Relaxed structures from a DFT study of these cases:
- a single Cu adatom on TiN(111), with a full layer of O in the places of the next N
- a 2-atom Cu cluster on TiN(111), with a full layer of O in the places of the next N
- a 3-atom Cu cluster on TiN(111), with a full layer of O in the places of the next N
- a 4-atom Cu cluster on TiN(111), with a full layer of O in the places of the next N
- a 5-atom Cu cluster on TiN(111), with a full layer of O in the places of the next N
- a 6-atom Cu cluster on TiN(111), with a full layer of O in the places of the next N

They can include metastable forms and reference structures, such as a clean host or a free molecule. Learned potentials proposed many of the starting structures, and made any amorphous part.

A slab (Cu3N36O24Ti48), relaxed in r2SCAN+rVV10 with the first 48 atoms held:
111
Lattice="10.3475 0 0 -5.1737 8.9612 0 0 0 27.7" pbc="T T F"
O 1.725 0 2
O 6.898 0 2
O -0.862 1.494 2
O 4.311 1.494 2
O 1.725 2.987 2
O 6.898 2.987 2
O -0.862 4.481 2
O 4.311 4.481 2
O -3.449 5.974 2
O 1.725 5.974 2
O -0.862 7.468 2
O 4.311 7.468 2
Ti 3.449 0 2.95
Ti 8.623 0 2.95
Ti 0.862 1.494 2.95
Ti 6.036 1.494 2.95
Ti -1.725 2.987 2.95
Ti 3.449 2.987 2.95
Ti 0.862 4.481 2.95
Ti 6.036 4.481 2.95
Ti -1.725 5.974 2.95
Ti 3.449 5.974 2.95
Ti -4.312 7.468 2.95
Ti 0.862 7.468 2.95
N 0 0 4.17
N 5.174 0 4.17
N 2.587 1.494 4.17
N 7.761 1.494 4.17
N 0 2.987 4.17
N 5.174 2.987 4.17
N -2.587 4.481 4.17
N 2.587 4.481 4.17
N 0 5.974 4.17
N 5.174 5.974 4.17
N -2.587 7.468 4.17
N 2.587 7.468 4.17
Ti 1.725 0 5.389
Ti 6.898 0 5.389
Ti -0.862 1.494 5.389
Ti 4.311 1.494 5.389
Ti 1.725 2.987 5.389
Ti 6.898 2.987 5.389
Ti -0.862 4.481 5.389
Ti 4.311 4.481 5.389
Ti -3.449 5.974 5.389
Ti 1.725 5.974 5.389
Ti -0.862 7.468 5.389
Ti 4.311 7.468 5.389
N 3.45 0 6.61
N 8.622 0.002 6.609
N 0.86 1.491 6.611
N 6.034 1.498 6.609
N -1.726 2.988 6.61
N 3.446 2.987 6.61
N 0.863 4.478 6.61
N 6.035 4.484 6.609
N -1.72 5.975 6.608
N 3.45 5.975 6.608
N -4.309 7.468 6.608
N 0.866 7.469 6.609
Ti 5.178 0.002 7.816
Ti 2.584 1.491 7.817
Ti 7.756 1.497 7.825
Ti -0.002 2.984 7.817
Ti 5.169 2.996 7.822
Ti -2.588 4.486 7.813
Ti 2.59 4.487 7.828
Ti 0.009 5.976 7.822
Ti 5.168 5.98 7.828
Ti -2.582 7.465 7.826
Ti 2.594 7.466 7.827
Ti 5.169 8.953 7.83
N 1.728 0.008 9.06
N 6.895 0.005 9.057
N -0.858 1.501 9.06
N 4.312 1.494 9.062
N 1.725 2.988 9.063
N 6.905 2.98 9.057
N -0.862 4.481 9.062
N 4.313 4.474 9.057
N -3.444 5.973 9.057
N 1.718 5.972 9.057
N -0.871 7.47 9.057
N 4.313 7.47 9.06
Ti 3.446 5.966 10.222
Ti 3.446 0 10.309
Ti 8.636 0.013 10.258
Ti 0.862 1.49 10.312
Ti 6.038 1.491 10.316
Ti -1.721 2.986 10.314
Ti 3.455 2.998 10.311
Ti 0.873 4.491 10.313
Ti 6.054 4.463 10.252
Ti -1.727 5.976 10.313
Ti -4.306 7.487 10.26
Ti 0.838 7.474 10.254
O 5.171 0.008 11.24
O 2.587 1.496 11.237
O 7.754 1.499 11.24
O 0 2.989 11.237
O 5.171 2.985 11.24
O -2.579 4.48 11.239
O 2.583 4.475 11.247
O 0 5.97 11.24
O -2.58 7.464 11.24
O 5.173 8.96 11.243
O 5.213 5.958 11.303
O 2.554 7.493 11.302
Cu 4.827 6.059 13.126
Cu 2.834 7.21 13.126
Cu 3.774 6.537 15.09

A slab (Cu3N36O24Ti48), relaxed in RPBE with the first 48 atoms held:
111
Lattice="10.3475 0 0 -5.1737 8.9612 0 0 0 27.7" pbc="T T F"
O 1.725 0 2
O 6.898 0 2
O -0.862 1.494 2
O 4.311 1.494 2
O 1.725 2.987 2
O 6.898 2.987 2
O -0.862 4.481 2
O 4.311 4.481 2
O -3.449 5.974 2
O 1.725 5.974 2
O -0.862 7.468 2
O 4.311 7.468 2
Ti 3.449 0 2.95
Ti 8.623 0 2.95
Ti 0.862 1.494 2.95
Ti 6.036 1.494 2.95
Ti -1.725 2.987 2.95
Ti 3.449 2.987 2.95
Ti 0.862 4.481 2.95
Ti 6.036 4.481 2.95
Ti -1.725 5.974 2.95
Ti 3.449 5.974 2.95
Ti -4.312 7.468 2.95
Ti 0.862 7.468 2.95
N 0 0 4.17
N 5.174 0 4.17
N 2.587 1.494 4.17
N 7.761 1.494 4.17
N 0 2.987 4.17
N 5.174 2.987 4.17
N -2.587 4.481 4.17
N 2.587 4.481 4.17
N 0 5.974 4.17
N 5.174 5.974 4.17
N -2.587 7.468 4.17
N 2.587 7.468 4.17
Ti 1.725 0 5.389
Ti 6.898 0 5.389
Ti -0.862 1.494 5.389
Ti 4.311 1.494 5.389
Ti 1.725 2.987 5.389
Ti 6.898 2.987 5.389
Ti -0.862 4.481 5.389
Ti 4.311 4.481 5.389
Ti -3.449 5.974 5.389
Ti 1.725 5.974 5.389
Ti -0.862 7.468 5.389
Ti 4.311 7.468 5.389
N 3.449 0.003 6.641
N 0.862 1.494 6.64
N 6.041 1.494 6.641
N -1.722 2.989 6.641
N 3.449 2.984 6.641
N 0.86 4.479 6.641
N 6.036 4.481 6.642
N -1.727 5.979 6.641
N 3.446 5.97 6.641
N 0.862 7.468 6.642
N 6.033 7.469 6.641
N 3.452 8.96 6.641
Ti 0.004 0.006 7.884
Ti 5.174 0.003 7.869
Ti 2.579 1.494 7.884
Ti 7.771 1.494 7.879
Ti 0.003 2.981 7.884
Ti 5.174 2.985 7.869
Ti -2.585 4.482 7.869
Ti 2.581 4.471 7.879
Ti -0.003 5.973 7.869
Ti 5.171 5.975 7.869
Ti -2.592 7.477 7.879
Ti 2.589 7.466 7.869
N 4.318 1.494 9.13
N 9.481 1.494 9.134
N 1.726 2.991 9.134
N 6.894 2.989 9.131
N -0.866 4.487 9.13
N 4.315 4.484 9.131
N 1.726 5.979 9.131
N 6.899 5.97 9.131
N -0.859 7.465 9.131
N 4.308 7.462 9.13
N -3.447 8.958 9.134
N 1.72 8.96 9.131
Ti 0.862 1.494 10.316
Ti 8.617 0.002 10.361
Ti 6.039 1.494 10.405
Ti 3.451 2.994 10.362
Ti 8.617 2.986 10.361
Ti 0.867 4.485 10.362
Ti 6.037 4.481 10.401
Ti -1.726 5.977 10.405
Ti 3.448 5.972 10.405
Ti -4.307 7.464 10.362
Ti 0.862 7.468 10.401
Ti -1.723 8.956 10.362
O 5.181 0.002 11.362
O 2.633 1.494 11.444
O 7.761 1.494 11.364
O -0.023 3.027 11.444
O 5.181 2.986 11.362
O -2.59 4.488 11.362
O 2.587 4.48 11.363
O -0.005 5.98 11.362
O 5.169 5.968 11.362
O -2.587 7.468 11.364
O 2.584 7.46 11.362
O 5.151 8.922 11.444
Cu 0.177 0.309 13.417
Cu 2.23 1.495 13.417
Cu 0.177 2.68 13.418

A slab (Cu3N36O24Ti48), relaxed in PBEsol with the first 48 atoms held:
111
Lattice="10.3475 0 0 -5.1737 8.9612 0 0 0 27.7" pbc="T T F"
O 1.725 0 2
O 6.898 0 2
O -0.862 1.494 2
O 4.311 1.494 2
O 1.725 2.987 2
O 6.898 2.987 2
O -0.862 4.481 2
O 4.311 4.481 2
O -3.449 5.974 2
O 1.725 5.974 2
O -0.862 7.468 2
O 4.311 7.468 2
Ti 3.449 0 2.95
Ti 8.623 0 2.95
Ti 0.862 1.494 2.95
Ti 6.036 1.494 2.95
Ti -1.725 2.987 2.95
Ti 3.449 2.987 2.95
Ti 0.862 4.481 2.95
Ti 6.036 4.481 2.95
Ti -1.725 5.974 2.95
Ti 3.449 5.974 2.95
Ti -4.312 7.468 2.95
Ti 0.862 7.468 2.95
N 0 0 4.17
N 5.174 0 4.17
N 2.587 1.494 4.17
N 7.761 1.494 4.17
N 0 2.987 4.17
N 5.174 2.987 4.17
N -2.587 4.481 4.17
N 2.587 4.481 4.17
N 0 5.974 4.17
N 5.174 5.974 4.17
N -2.587 7.468 4.17
N 2.587 7.468 4.17
Ti 1.725 0 5.389
Ti 6.898 0 5.389
Ti -0.862 1.494 5.389
Ti 4.311 1.494 5.389
Ti 1.725 2.987 5.389
Ti 6.898 2.987 5.389
Ti -0.862 4.481 5.389
Ti 4.311 4.481 5.389
Ti -3.449 5.974 5.389
Ti 1.725 5.974 5.389
Ti -0.862 7.468 5.389
Ti 4.311 7.468 5.389
N 3.448 0.004 6.595
N 0.862 1.494 6.595
N 6.043 1.494 6.595
N -1.721 2.988 6.595
N 3.448 2.983 6.595
N 0.859 4.478 6.595
N 6.036 4.481 6.594
N -1.728 5.98 6.595
N 3.446 5.969 6.595
N 0.862 7.468 6.594
N 6.033 7.47 6.595
N 3.453 8.96 6.595
Ti 0.004 0.007 7.811
Ti 5.175 0.002 7.79
Ti 2.578 1.493 7.811
Ti 7.773 1.493 7.803
Ti 0.004 2.98 7.811
Ti 5.175 2.985 7.79
Ti -2.586 4.483 7.79
Ti 2.58 4.469 7.802
Ti -0.003 5.974 7.79
Ti 5.171 5.974 7.79
Ti -2.593 7.478 7.803
Ti 2.588 7.465 7.79
N 4.319 1.494 9.021
N 9.482 1.494 9.03
N 1.726 2.99 9.03
N 6.893 2.988 9.022
N -0.866 4.488 9.021
N 4.315 4.485 9.022
N 1.726 5.979 9.022
N 6.9 5.969 9.022
N -0.859 7.464 9.022
N 4.308 7.461 9.022
N -3.448 8.959 9.03
N 1.719 8.96 9.022
Ti 8.61 0.002 10.226
Ti 0.862 1.494 10.179
Ti 3.455 2.999 10.226
Ti 8.611 2.986 10.226
Ti 0.87 4.492 10.226
Ti -4.304 7.458 10.226
Ti -1.72 8.95 10.226
Ti 6.037 1.494 10.266
Ti 6.037 4.481 10.262
Ti -1.724 5.975 10.266
Ti 3.45 5.975 10.266
Ti 0.862 7.469 10.262
O 5.183 0.001 11.191
O 7.759 1.494 11.195
O 5.183 2.986 11.191
O -2.591 4.49 11.191
O 2.587 4.482 11.195
O -0.006 5.982 11.191
O 5.168 5.966 11.191
O -2.586 7.467 11.195
O 2.582 7.459 11.191
O 2.654 1.494 11.271
O -0.034 3.046 11.271
O 5.14 8.903 11.271
Cu 0.197 0.345 13.121
Cu 2.191 1.497 13.121
Cu 0.197 2.648 13.123

A slab (Cu3N36O24Ti48), relaxed in RPBE with the first 48 atoms held:
111
Lattice="10.3475 0 0 -5.1737 8.9612 0 0 0 27.7" pbc="T T F"
O 1.725 0 2
O 6.898 0 2
O -0.862 1.494 2
O 4.311 1.494 2
O 1.725 2.987 2
O 6.898 2.987 2
O -0.862 4.481 2
O 4.311 4.481 2
O -3.449 5.974 2
O 1.725 5.974 2
O -0.862 7.468 2
O 4.311 7.468 2
Ti 3.449 0 2.95
Ti 8.623 0 2.95
Ti 0.862 1.494 2.95
Ti 6.036 1.494 2.95
Ti -1.725 2.987 2.95
Ti 3.449 2.987 2.95
Ti 0.862 4.481 2.95
Ti 6.036 4.481 2.95
Ti -1.725 5.974 2.95
Ti 3.449 5.974 2.95
Ti -4.312 7.468 2.95
Ti 0.862 7.468 2.95
N 0 0 4.17
N 5.174 0 4.17
N 2.587 1.494 4.17
N 7.761 1.494 4.17
N 0 2.987 4.17
N 5.174 2.987 4.17
N -2.587 4.481 4.17
N 2.587 4.481 4.17
N 0 5.974 4.17
N 5.174 5.974 4.17
N -2.587 7.468 4.17
N 2.587 7.468 4.17
Ti 1.725 0 5.389
Ti 6.898 0 5.389
Ti -0.862 1.494 5.389
Ti 4.311 1.494 5.389
Ti 1.725 2.987 5.389
Ti 6.898 2.987 5.389
Ti -0.862 4.481 5.389
Ti 4.311 4.481 5.389
Ti -3.449 5.974 5.389
Ti 1.725 5.974 5.389
Ti -0.862 7.468 5.389
Ti 4.311 7.468 5.389
N 8.621 0.001 6.64
N 0.86 1.489 6.642
N 6.033 1.498 6.64
N 3.446 2.987 6.642
N 8.621 2.987 6.641
N 0.864 4.478 6.642
N 6.034 4.484 6.641
N -1.72 5.974 6.64
N 3.45 5.975 6.64
N -4.31 7.467 6.64
N 0.866 7.468 6.641
N -1.724 8.96 6.641
Ti 5.178 0.001 7.869
Ti 2.584 1.489 7.868
Ti 7.755 1.495 7.878
Ti -0.003 2.983 7.868
Ti 5.169 2.995 7.875
Ti -2.589 4.485 7.868
Ti 2.59 4.486 7.881
Ti 0.009 5.975 7.875
Ti 5.168 5.979 7.881
Ti -2.584 7.463 7.879
Ti 2.593 7.465 7.88
Ti 5.168 8.951 7.882
N 1.728 0.006 9.133
N 6.895 0.004 9.132
N -0.859 1.5 9.133
N 4.311 1.494 9.134
N 1.724 2.987 9.135
N 6.903 2.982 9.13
N -0.862 4.48 9.134
N 4.313 4.475 9.131
N -3.444 5.973 9.132
N 1.719 5.972 9.131
N -0.869 7.469 9.131
N 4.312 7.469 9.135
Ti 6.05 4.467 10.348
Ti 3.445 5.966 10.318
Ti 0.843 7.473 10.349
Ti 3.447 -0.001 10.399
Ti 8.634 0.009 10.352
Ti 0.861 1.489 10.4
Ti 6.037 1.492 10.405
Ti -1.723 2.985 10.403
Ti 3.454 2.996 10.4
Ti 0.871 4.489 10.401
Ti -1.726 5.975 10.403
Ti -4.308 7.483 10.354
O 0 0.001 11.364
O 5.17 0.008 11.364
O 2.587 1.494 11.36
O 7.754 1.5 11.364
O 0 2.988 11.36
O 5.17 2.985 11.364
O -2.578 4.48 11.363
O 2.583 4.474 11.368
O 0 5.97 11.364
O 5.205 5.961 11.45
O -2.579 7.465 11.364
O 2.56 7.489 11.45
Cu 4.864 6.061 13.345
Cu 2.817 7.244 13.345
Cu 3.786 6.558 15.365

A slab (Cu3N36O24Ti48), relaxed in PBEsol with the first 48 atoms held:
111
Lattice="10.3475 0 0 -5.1737 8.9612 0 0 0 27.7" pbc="T T F"
O 1.725 0 2
O 6.898 0 2
O -0.862 1.494 2
O 4.311 1.494 2
O 1.725 2.987 2
O 6.898 2.987 2
O -0.862 4.481 2
O 4.311 4.481 2
O -3.449 5.974 2
O 1.725 5.974 2
O -0.862 7.468 2
O 4.311 7.468 2
Ti 3.449 0 2.95
Ti 8.623 0 2.95
Ti 0.862 1.494 2.95
Ti 6.036 1.494 2.95
Ti -1.725 2.987 2.95
Ti 3.449 2.987 2.95
Ti 0.862 4.481 2.95
Ti 6.036 4.481 2.95
Ti -1.725 5.974 2.95
Ti 3.449 5.974 2.95
Ti -4.312 7.468 2.95
Ti 0.862 7.468 2.95
N 0 0 4.17
N 5.174 0 4.17
N 2.587 1.494 4.17
N 7.761 1.494 4.17
N 0 2.987 4.17
N 5.174 2.987 4.17
N -2.587 4.481 4.17
N 2.587 4.481 4.17
N 0 5.974 4.17
N 5.174 5.974 4.17
N -2.587 7.468 4.17
N 2.587 7.468 4.17
Ti 1.725 0 5.389
Ti 6.898 0 5.389
Ti -0.862 1.494 5.389
Ti 4.311 1.494 5.389
Ti 1.725 2.987 5.389
Ti 6.898 2.987 5.389
Ti -0.862 4.481 5.389
Ti 4.311 4.481 5.389
Ti -3.449 5.974 5.389
Ti 1.725 5.974 5.389
Ti -0.862 7.468 5.389
Ti 4.311 7.468 5.389
N 3.45 -0.001 6.595
N 8.621 0.002 6.594
N 0.86 1.49 6.596
N 6.034 1.498 6.594
N -1.726 2.987 6.595
N 3.446 2.987 6.596
N 0.864 4.478 6.596
N 6.034 4.484 6.594
N -1.719 5.975 6.594
N 3.45 5.975 6.593
N -4.31 7.467 6.594
N 0.866 7.469 6.594
Ti 5.178 0.002 7.792
Ti 2.584 1.49 7.793
Ti 7.755 1.496 7.801
Ti -0.002 2.983 7.793
Ti 5.169 2.996 7.798
Ti -2.588 4.485 7.79
Ti 2.59 4.487 7.805
Ti 0.009 5.976 7.799
Ti 5.168 5.979 7.806
Ti -2.583 7.465 7.802
Ti 2.593 7.466 7.805
Ti 5.169 8.953 7.806
N 1.728 0.007 9.025
N 6.895 0.005 9.023
N -0.858 1.5 9.025
N 4.311 1.494 9.027
N 1.725 2.988 9.028
N 6.904 2.981 9.022
N -0.862 4.481 9.026
N 4.312 4.475 9.024
N -3.443 5.973 9.023
N 1.719 5.972 9.024
N -0.87 7.47 9.022
N 4.313 7.469 9.027
Ti 8.636 0.012 10.214
Ti 6.054 4.463 10.208
Ti 3.445 5.966 10.182
Ti -4.306 7.486 10.216
Ti 0.838 7.474 10.209
Ti 3.446 0 10.262
Ti 0.862 1.49 10.264
Ti 6.038 1.491 10.268
Ti -1.722 2.986 10.266
Ti 3.454 2.997 10.264
Ti 0.872 4.49 10.266
Ti -1.727 5.976 10.266
O 0 0 11.197
O 5.17 0.008 11.193
O 2.587 1.495 11.19
O 7.754 1.5 11.193
O 0 2.988 11.19
O 5.171 2.985 11.193
O -2.578 4.48 11.193
O 2.583 4.474 11.201
O 0 5.97 11.193
O -2.579 7.465 11.194
O 5.216 5.957 11.268
O 2.551 7.496 11.268
Cu 4.825 6.057 13.08
Cu 2.834 7.208 13.08
Cu 3.772 6.534 15.046

A slab (Cu4N36O24Ti48), relaxed in r2SCAN+rVV10 with the first 48 atoms held:
112
Lattice="10.3475 0 0 -5.1737 8.9612 0 0 0 27.7" pbc="T T F"
O 1.725 0 2
O 6.898 0 2
O -0.862 1.494 2
O 4.311 1.494 2
O 1.725 2.987 2
O 6.898 2.987 2
O -0.862 4.481 2
O 4.311 4.481 2
O -3.449 5.974 2
O 1.725 5.974 2
O -0.862 7.468 2
O 4.311 7.468 2
Ti 3.449 0 2.95
Ti 8.623 0 2.95
Ti 0.862 1.494 2.95
Ti 6.036 1.494 2.95
Ti -1.725 2.987 2.95
Ti 3.449 2.987 2.95
Ti 0.862 4.481 2.95
Ti 6.036 4.481 2.95
Ti -1.725 5.974 2.95
Ti 3.449 5.974 2.95
Ti -4.312 7.468 2.95
Ti 0.862 7.468 2.95
N 0 0 4.17
N 5.174 0 4.17
N 2.587 1.494 4.17
N 7.761 1.494 4.17
N 0 2.987 4.17
N 5.174 2.987 4.17
N -2.587 4.481 4.17
N 2.587 4.481 4.17
N 0 5.974 4.17
N 5.174 5.974 4.17
N -2.587 7.468 4.17
N 2.587 7.468 4.17
Ti 1.725 0 5.389
Ti 6.898 0 5.389
Ti -0.862 1.494 5.389
Ti 4.311 1.494 5.389
Ti 1.725 2.987 5.389
Ti 6.898 2.987 5.389
Ti -0.862 4.481 5.389
Ti 4.311 4.481 5.389
Ti -3.449 5.974 5.389
Ti 1.725 5.974 5.389
Ti -0.862 7.468 5.389
Ti 4.311 7.468 5.389
N 8.62 0 6.608
N 0.858 1.496 6.609
N 6.031 1.49 6.609
N 3.447 2.986 6.608
N 8.619 2.989 6.609
N 0.864 4.483 6.609
N 6.037 4.479 6.608
N -1.722 5.974 6.607
N 3.455 5.974 6.609
N -4.31 7.468 6.608
N 0.864 7.464 6.609
N -1.728 8.959 6.609
Ti 10.344 -0.001 7.817
Ti 2.58 1.491 7.817
Ti 7.754 1.493 7.817
Ti -0.005 2.994 7.819
Ti 5.17 2.985 7.818
Ti -2.588 4.491 7.834
Ti 2.59 4.485 7.823
Ti -0.002 5.973 7.833
Ti 5.185 5.973 7.828
Ti -2.588 7.456 7.833
Ti 2.59 7.461 7.823
Ti -0.006 8.951 7.819
N 1.724 0.011 9.053
N 6.901 0.004 9.06
N 4.315 1.501 9.059
N 9.489 1.486 9.06
N 1.728 2.982 9.06
N 6.898 2.975 9.054
N -0.858 4.473 9.057
N 4.303 4.477 9.059
N 1.721 5.973 9.058
N 6.892 5.974 9.057
N -0.859 7.474 9.057
N 4.302 7.471 9.059
Ti 6.031 4.464 10.228
Ti -1.732 5.974 10.208
Ti -4.316 7.484 10.227
Ti 3.465 0.015 10.265
Ti 0.862 1.493 10.317
Ti 6.035 1.496 10.318
Ti -1.709 2.972 10.265
Ti 3.449 2.991 10.32
Ti 0.87 4.465 10.269
Ti 3.419 5.974 10.274
Ti 0.872 7.484 10.268
Ti 3.451 8.957 10.321
O 10.345 0.003 11.246
O 2.583 1.496 11.241
O 7.757 1.488 11.241
O -0.002 2.986 11.247
O 5.171 2.983 11.246
O 2.591 4.477 11.247
O 2.591 7.471 11.247
O -0.002 8.96 11.246
O 7.754 4.432 11.293
O 0.031 5.974 11.329
O 5.154 5.974 11.318
O -2.593 7.516 11.293
Cu -0.511 5.976 13.124
Cu 5.778 5.973 13.088
Cu -2.535 4.804 13.2
Cu -2.537 7.144 13.199

A slab (Cu4N36O24Ti48), relaxed in r2SCAN+rVV10 with the first 48 atoms held:
112
Lattice="10.3475 0 0 -5.1737 8.9612 0 0 0 27.7" pbc="T T F"
O 1.725 0 2
O 6.898 0 2
O -0.862 1.494 2
O 4.311 1.494 2
O 1.725 2.987 2
O 6.898 2.987 2
O -0.862 4.481 2
O 4.311 4.481 2
O -3.449 5.974 2
O 1.725 5.974 2
O -0.862 7.468 2
O 4.311 7.468 2
Ti 3.449 0 2.95
Ti 8.623 0 2.95
Ti 0.862 1.494 2.95
Ti 6.036 1.494 2.95
Ti -1.725 2.987 2.95
Ti 3.449 2.987 2.95
Ti 0.862 4.481 2.95
Ti 6.036 4.481 2.95
Ti -1.725 5.974 2.95
Ti 3.449 5.974 2.95
Ti -4.312 7.468 2.95
Ti 0.862 7.468 2.95
N 0 0 4.17
N 5.174 0 4.17
N 2.587 1.494 4.17
N 7.761 1.494 4.17
N 0 2.987 4.17
N 5.174 2.987 4.17
N -2.587 4.481 4.17
N 2.587 4.481 4.17
N 0 5.974 4.17
N 5.174 5.974 4.17
N -2.587 7.468 4.17
N 2.587 7.468 4.17
Ti 1.725 0 5.389
Ti 6.898 0 5.389
Ti -0.862 1.494 5.389
Ti 4.311 1.494 5.389
Ti 1.725 2.987 5.389
Ti 6.898 2.987 5.389
Ti -0.862 4.481 5.389
Ti 4.311 4.481 5.389
Ti -3.449 5.974 5.389
Ti 1.725 5.974 5.389
Ti -0.862 7.468 5.389
Ti 4.311 7.468 5.389
N 8.62 0.006 6.609
N 0.863 1.494 6.611
N 6.033 1.494 6.611
N -1.723 2.99 6.612
N 3.451 2.985 6.612
N 0.869 4.481 6.609
N 6.036 4.481 6.608
N -1.723 5.972 6.612
N 3.451 5.978 6.611
N 0.863 7.468 6.611
N 6.033 7.468 6.612
N -1.727 8.956 6.609
Ti 5.165 0.001 7.826
Ti 10.339 0.003 7.825
Ti 2.591 1.487 7.825
Ti 7.756 1.503 7.83
Ti 0.006 2.995 7.825
Ti 5.18 2.998 7.833
Ti 2.597 4.482 7.83
Ti 7.749 4.482 7.832
Ti 0.005 5.968 7.826
Ti 5.18 5.965 7.832
Ti -2.591 7.461 7.83
Ti 2.591 7.477 7.825
N 1.73 0.008 9.062
N -0.857 1.485 9.062
N 4.309 1.489 9.06
N 1.715 2.989 9.062
N 6.902 2.982 9.057
N -0.856 4.481 9.06
N 4.305 4.482 9.057
N -3.445 5.981 9.057
N 1.715 5.974 9.062
N -0.858 7.477 9.062
N 4.309 7.474 9.06
N 1.731 8.954 9.062
Ti 3.425 2.986 10.25
Ti 6.037 4.482 10.198
Ti 8.621 0.006 10.333
Ti 0.863 1.496 10.313
Ti 6.048 1.472 10.252
Ti -1.709 2.968 10.25
Ti 0.87 4.483 10.333
Ti -1.708 5.999 10.254
Ti 3.425 5.978 10.252
Ti -4.299 7.493 10.252
Ti 0.864 7.471 10.309
Ti -1.725 8.959 10.33
O 10.341 0.003 11.251
O 2.586 1.487 11.251
O 7.758 1.498 11.254
O 0.006 2.991 11.251
O 5.153 2.951 11.318
O -2.545 4.481 11.317
O 2.591 4.481 11.254
O 0.005 5.97 11.251
O 5.153 6.011 11.318
O -2.59 7.463 11.253
O 2.589 7.475 11.251
O -0.006 8.958 11.251
Cu 5.351 3.296 13.133
Cu 7.405 4.48 13.133
Cu 5.352 5.666 13.133
Cu 6.036 4.481 15.023

A slab (Cu4N36O24Ti48), relaxed in RPBE with the first 48 atoms held:
112
Lattice="10.3475 0 0 -5.1737 8.9612 0 0 0 27.7" pbc="T T F"
O 1.725 0 2
O 6.898 0 2
O -0.862 1.494 2
O 4.311 1.494 2
O 1.725 2.987 2
O 6.898 2.987 2
O -0.862 4.481 2
O 4.311 4.481 2
O -3.449 5.974 2
O 1.725 5.974 2
O -0.862 7.468 2
O 4.311 7.468 2
Ti 3.449 0 2.95
Ti 8.623 0 2.95
Ti 0.862 1.494 2.95
Ti 6.036 1.494 2.95
Ti -1.725 2.987 2.95
Ti 3.449 2.987 2.95
Ti 0.862 4.481 2.95
Ti 6.036 4.481 2.95
Ti -1.725 5.974 2.95
Ti 3.449 5.974 2.95
Ti -4.312 7.468 2.95
Ti 0.862 7.468 2.95
N 0 0 4.17
N 5.174 0 4.17
N 2.587 1.494 4.17
N 7.761 1.494 4.17
N 0 2.987 4.17
N 5.174 2.987 4.17
N -2.587 4.481 4.17
N 2.587 4.481 4.17
N 0 5.974 4.17
N 5.174 5.974 4.17
N -2.587 7.468 4.17
N 2.587 7.468 4.17
Ti 1.725 0 5.389
Ti 6.898 0 5.389
Ti -0.862 1.494 5.389
Ti 4.311 1.494 5.389
Ti 1.725 2.987 5.389
Ti 6.898 2.987 5.389
Ti -0.862 4.481 5.389
Ti 4.311 4.481 5.389
Ti -3.449 5.974 5.389
Ti 1.725 5.974 5.389
Ti -0.862 7.468 5.389
Ti 4.311 7.468 5.389
N 8.621 0.001 6.643
N 0.859 1.497 6.643
N 6.032 1.491 6.643
N 3.447 2.987 6.643
N 8.619 2.989 6.642
N 0.864 4.483 6.643
N 6.037 4.48 6.642
N -1.721 5.974 6.642
N 3.455 5.974 6.643
N -4.31 7.469 6.642
N 0.864 7.465 6.643
N -1.728 8.959 6.643
Ti 10.344 0 7.875
Ti 2.582 1.491 7.875
Ti 7.756 1.496 7.875
Ti -0.005 2.996 7.877
Ti 5.171 2.987 7.876
Ti -2.587 4.49 7.89
Ti 2.59 4.486 7.881
Ti 0.001 5.974 7.889
Ti 5.186 5.974 7.883
Ti -2.588 7.458 7.889
Ti 2.59 7.462 7.881
Ti -0.005 8.953 7.877
N 1.723 0.01 9.13
N 6.901 0.003 9.135
N -0.86 1.488 9.134
N 4.314 1.499 9.134
N 1.728 2.984 9.135
N 6.897 2.978 9.13
N -0.859 4.477 9.134
N 4.306 4.478 9.134
N 1.724 5.974 9.133
N 6.895 5.974 9.133
N -0.859 7.471 9.134
N 4.306 7.471 9.134
Ti 6.034 4.469 10.328
Ti -1.732 5.974 10.321
Ti -4.313 7.48 10.328
Ti 3.463 0.011 10.358
Ti 0.861 1.494 10.409
Ti 6.035 1.494 10.409
Ti -1.711 2.978 10.358
Ti 3.449 2.991 10.411
Ti 0.869 4.469 10.362
Ti 3.424 5.975 10.366
Ti 0.87 7.48 10.362
Ti 3.45 8.959 10.412
O -0.003 0.005 11.372
O 5.173 0.002 11.372
O 2.584 1.498 11.368
O 7.757 1.489 11.368
O 0 2.985 11.372
O 5.171 2.982 11.372
O 7.755 4.439 11.43
O 2.592 4.477 11.373
O -2.592 7.51 11.43
O 2.592 7.471 11.373
O 0.027 5.974 11.468
O 5.16 5.974 11.454
Cu 5.7 5.975 13.317
Cu -2.542 4.777 13.438
Cu -0.445 5.976 13.352
Cu -2.542 7.175 13.437
